Relaxed structures: Fddd TiGe2(001) on R3m GeTe(11-20)

5 cells of TiGe2(001) on 4 of GeTe(11-20), with [310] along [1-10-1]; the film is strained by +0.5% and −4.2% in the plane and +1.1% along its normal. The learned potential PET-MAD placed the film on the substrate, for up to three pairs of terminations. DFT then relaxed up to 6 Å on each side of the interface, with the rest of the substrate held and the rest of the film rigid, and the same atoms of each slab alone.

The interface (104 Ge, 44 Te and 30 Ti atoms), relaxed in r2SCAN+rVV10:
178
Lattice="-8.639 0 0 3.7575 -12.0039 0 0 0 48" pbc="T T F"
Te -5.096 -9.243 6.81
Te -0.777 -9.243 6.81
Te -4.815 -3.241 6.81
Te -0.496 -3.241 6.81
Ge -0.862 -11.936 7.079
Ge 3.458 -11.936 7.079
Ge -4.9 -5.934 7.079
Ge -0.581 -5.934 7.079
Ge -2.802 -9.067 8.69
Ge 1.518 -9.067 8.69
Ge -6.84 -3.065 8.69
Ge -2.521 -3.065 8.69
Te -2.798 -6.221 8.883
Te 1.522 -6.221 8.883
Te -6.836 -0.219 8.883
Te -2.517 -0.219 8.883
Te -5.059 -9.209 11.076
Te -0.74 -9.209 11.076
Te -4.778 -3.207 11.076
Te -0.459 -3.207 11.076
Ge -0.649 -11.926 11.155
Ge 3.671 -11.926 11.155
Ge -4.687 -5.924 11.155
Ge -0.368 -5.924 11.155
Ge -2.6 -9.016 13.14
Ge 1.72 -9.016 13.14
Te -2.748 -6.209 13.14
Te 1.571 -6.209 13.14
Ge -6.638 -3.014 13.14
Ge -2.319 -3.014 13.14
Te -6.787 -0.207 13.14
Te -2.467 -0.207 13.14
Te -5.049 -9.21 15.228
Te -0.729 -9.21 15.228
Ge -4.619 -6.015 15.228
Ge -0.3 -6.015 15.228
Te -4.768 -3.208 15.228
Te -0.448 -3.208 15.228
Ge -4.338 -0.013 15.228
Ge -0.019 -0.013 15.228
Ge -2.6 -9.016 17.317
Ge 1.72 -9.016 17.317
Te -2.748 -6.209 17.317
Te 1.571 -6.209 17.317
Ge -6.638 -3.014 17.317
Ge -2.319 -3.014 17.317
Te -6.787 -0.207 17.317
Te -2.467 -0.207 17.317
Te -5.049 -9.21 19.405
Te -0.729 -9.21 19.405
Ge -4.619 -6.015 19.405
Ge -0.3 -6.015 19.405
Te -4.768 -3.208 19.405
Te -0.448 -3.208 19.405
Ge -4.338 -0.013 19.405
Ge -0.019 -0.013 19.405
Ge -2.6 -9.016 21.493
Ge 1.72 -9.016 21.493
Te -2.748 -6.209 21.493
Te 1.571 -6.209 21.493
Ge -6.638 -3.014 21.493
Ge -2.319 -3.014 21.493
Te -6.787 -0.207 21.493
Te -2.467 -0.207 21.493
Te -0.736 -9.212 23.546
Ge -4.672 -5.98 23.48
Te -4.723 -3.204 23.503
Te -0.431 -3.2 23.525
Te -5.067 -9.197 23.65
Ge -8.62 -0.043 23.603
Ge -0.452 -6.037 23.671
Ge -4.517 -0.033 23.686
Ge -2.398 -2.991 25.515
Ge 1.542 -8.982 25.623
Ge -6.768 -2.961 25.566
Te -6.74 -0.209 25.648
Ge -2.642 -8.951 25.7
Te 1.42 -6.191 25.743
Te -2.68 -6.166 25.758
Te -2.589 -0.238 25.771
Te -5.033 -9.102 27.546
Te -4.787 -3.282 27.542
Te -0.391 -3.032 27.497
Ge -0.598 -5.727 27.669
Ge -4.205 -0.683 27.936
Te -0.85 -9.177 27.978
Ge 3.486 -11.823 28.216
Ge -5.013 -6.362 28.24
Ge 1.84 -11.494 30.094
Ge 2.071 -6.682 30.129
Ge -3.383 -6.633 30.109
Ge -2.004 -4.341 30.131
Ti -0.412 -1.967 30.135
Ge -3.178 -1.886 30.101
Ge -3.643 -11.571 30.152
Ti -0.875 -11.444 30.2
Ti -5.098 -9.099 30.227
Ge 0.877 -9.105 30.213
Ge -2.424 -8.999 30.157
Ti -0.661 -6.736 30.155
Ge 0.779 -4.387 30.191
Ti -4.867 -4.235 30.181
Ge -5.984 -1.78 30.223
Ge -5.649 -5.499 32.332
Ge -8.288 -0.705 32.32
Ti -2.959 -10.306 32.401
Ge -0.092 -10.264 32.394
Ge 2.756 -10.33 32.367
Ge -4.296 -7.858 32.366
Ge -1.401 -7.894 32.386
Ti -2.779 -5.495 32.446
Ge 0.104 -5.491 32.402
Ti -6.95 -3.088 32.373
Ge -4.047 -3.076 32.361
Ge -1.221 -3.118 32.351
Ge -5.367 -0.677 32.426
Ti -2.506 -0.689 32.418
Ti 1.46 -7.874 32.461
Ge -4.419 -10.289 34.58
Ge -1.543 -10.291 34.606
Ti 1.352 -10.297 34.605
Ge -5.722 -7.902 34.605
Ti -2.863 -7.888 34.59
Ge 0.025 -7.898 34.623
Ge -4.214 -5.484 34.604
Ge -1.32 -5.486 34.606
Ti 1.58 -5.501 34.587
Ge -5.516 -3.084 34.58
Ti -2.636 -3.093 34.597
Ge 0.249 -3.095 34.581
Ti -6.859 -0.691 34.585
Ge -3.942 -0.695 34.61
Ge -1.067 -0.695 34.595
Ge -2.314 -11.507 36.784
Ge 0.577 -11.482 36.791
Ti 3.447 -11.494 36.796
Ge -3.63 -9.081 36.791
Ti -0.76 -9.093 36.796
Ge 2.118 -9.106 36.784
Ti -4.968 -6.692 36.796
Ge -2.089 -6.705 36.784
Ge 0.802 -6.681 36.791
Ge -6.296 -4.304 36.784
Ge -3.405 -4.28 36.791
Ti -0.536 -4.291 36.796
Ge -7.612 -1.879 36.791
Ti -4.743 -1.891 36.796
Ge -1.864 -1.904 36.784
Ti -0.874 -11.496 38.941
Ti -5.081 -9.095 38.941
Ti -0.649 -6.694 38.941
Ti -4.856 -4.293 38.941
Ti -0.424 -1.893 38.941
Ge -3.785 -11.499 38.985
Ge 2.047 -11.492 38.99
Ge -2.16 -9.091 38.99
Ge 0.647 -9.098 38.985
Ge -6.367 -6.69 38.99
Ge -3.56 -6.697 38.985
Ge -1.935 -4.289 38.99
Ge 0.872 -4.296 38.985
Ge -6.142 -1.888 38.99
Ge -3.335 -1.896 38.985
Ti -2.976 -10.294 41.069
Ti 1.456 -7.894 41.069
Ti -2.751 -5.493 41.069
Ti -6.958 -3.092 41.069
Ti -2.526 -0.691 41.069
Ge -0.106 -10.266 41.221
Ge 2.802 -10.315 41.231
Ge -4.313 -7.865 41.221
Ge -1.405 -7.914 41.231
Ge -5.612 -5.513 41.231
Ge 0.118 -5.465 41.221
Ge -4.089 -3.064 41.221
Ge -1.18 -3.112 41.231
Ge -8.296 -0.663 41.221
Ge -5.387 -0.712 41.231

The strained slab of Fddd TiGe2(001) alone (60 Ge and 30 Ti atoms), relaxed in r2SCAN+rVV10:
90
Lattice="-8.639 0 0 3.7575 -12.0039 0 0 0 25.6" pbc="T T F"
Ge -2.624 -9.639 6.993
Ge -2.889 -1.342 6.997
Ge -3.737 -11.874 7.264
Ge 1.982 -11.107 7.265
Ge -3.22 -6.678 7.346
Ge -2.283 -4.296 7.349
Ge 0.249 -9.021 7.382
Ge -5.764 -1.959 7.38
Ti -0.877 -11.49 7.537
Ge -6.319 -6.593 7.465
Ge 0.812 -4.38 7.464
Ti -5.059 -9.02 7.55
Ti -0.567 -6.593 7.561
Ti -4.937 -4.384 7.562
Ti -0.45 -1.958 7.55
Ti -3.012 -10.316 9.619
Ge 2.78 -10.302 9.633
Ge -1.479 -7.917 9.577
Ge -4.245 -7.85 9.627
Ge -4.025 -3.056 9.574
Ge -1.26 -3.125 9.63
Ge -8.288 -0.673 9.632
Ti -2.496 -0.661 9.621
Ge -0.066 -10.286 9.651
Ti 1.479 -7.887 9.67
Ge -5.652 -5.486 9.718
Ge 0.147 -5.489 9.716
Ti -6.987 -3.089 9.672
Ge -5.443 -0.693 9.651
Ti -2.754 -5.488 9.76
Ge -0.004 -7.899 11.836
Ge -5.5 -3.076 11.833
Ge -4.41 -10.29 11.855
Ge -1.55 -10.293 11.851
Ti 1.342 -10.282 11.866
Ge -5.736 -7.896 11.862
Ti -2.859 -7.889 11.858
Ge -4.194 -5.494 11.904
Ge -1.31 -5.481 11.901
Ti 1.565 -5.489 11.892
Ti -2.648 -3.088 11.859
Ge 0.231 -3.079 11.866
Ti -6.85 -0.695 11.866
Ge -3.956 -0.681 11.854
Ge -1.095 -0.685 11.853
Ge -2.317 -11.502 14.053
Ge 0.574 -11.478 14.06
Ti 3.443 -11.489 14.066
Ge -3.633 -9.077 14.06
Ti -0.764 -9.088 14.066
Ge 2.115 -9.102 14.053
Ti -4.971 -6.688 14.066
Ge -2.092 -6.701 14.053
Ge 0.798 -6.676 14.06
Ge -6.299 -4.3 14.053
Ge -3.409 -4.275 14.06
Ti -0.539 -4.287 14.066
Ge -7.616 -1.875 14.06
Ti -4.746 -1.886 14.066
Ge -1.867 -1.899 14.053
Ti -0.877 -11.491 16.21
Ti -5.085 -9.091 16.21
Ti -0.653 -6.69 16.21
Ti -4.86 -4.289 16.21
Ti -0.428 -1.888 16.21
Ge -3.788 -11.494 16.254
Ge 2.044 -11.487 16.26
Ge -2.163 -9.086 16.26
Ge 0.643 -9.094 16.254
Ge -6.37 -6.686 16.26
Ge -3.564 -6.693 16.254
Ge -1.938 -4.285 16.26
Ge 0.868 -4.292 16.254
Ge -6.146 -1.884 16.26
Ge -3.339 -1.891 16.254
Ti -2.979 -10.29 18.339
Ti 1.452 -7.889 18.339
Ti -2.755 -5.488 18.339
Ti -6.962 -3.088 18.339
Ti -2.53 -0.687 18.339
Ge -0.11 -10.262 18.491
Ge 2.799 -10.31 18.501
Ge -4.317 -7.861 18.491
Ge -1.408 -7.91 18.501
Ge -5.616 -5.509 18.501
Ge 0.115 -5.46 18.491
Ge -4.092 -3.059 18.491
Ge -1.184 -3.108 18.501
Ge -8.299 -0.659 18.491
Ge -5.391 -0.707 18.501
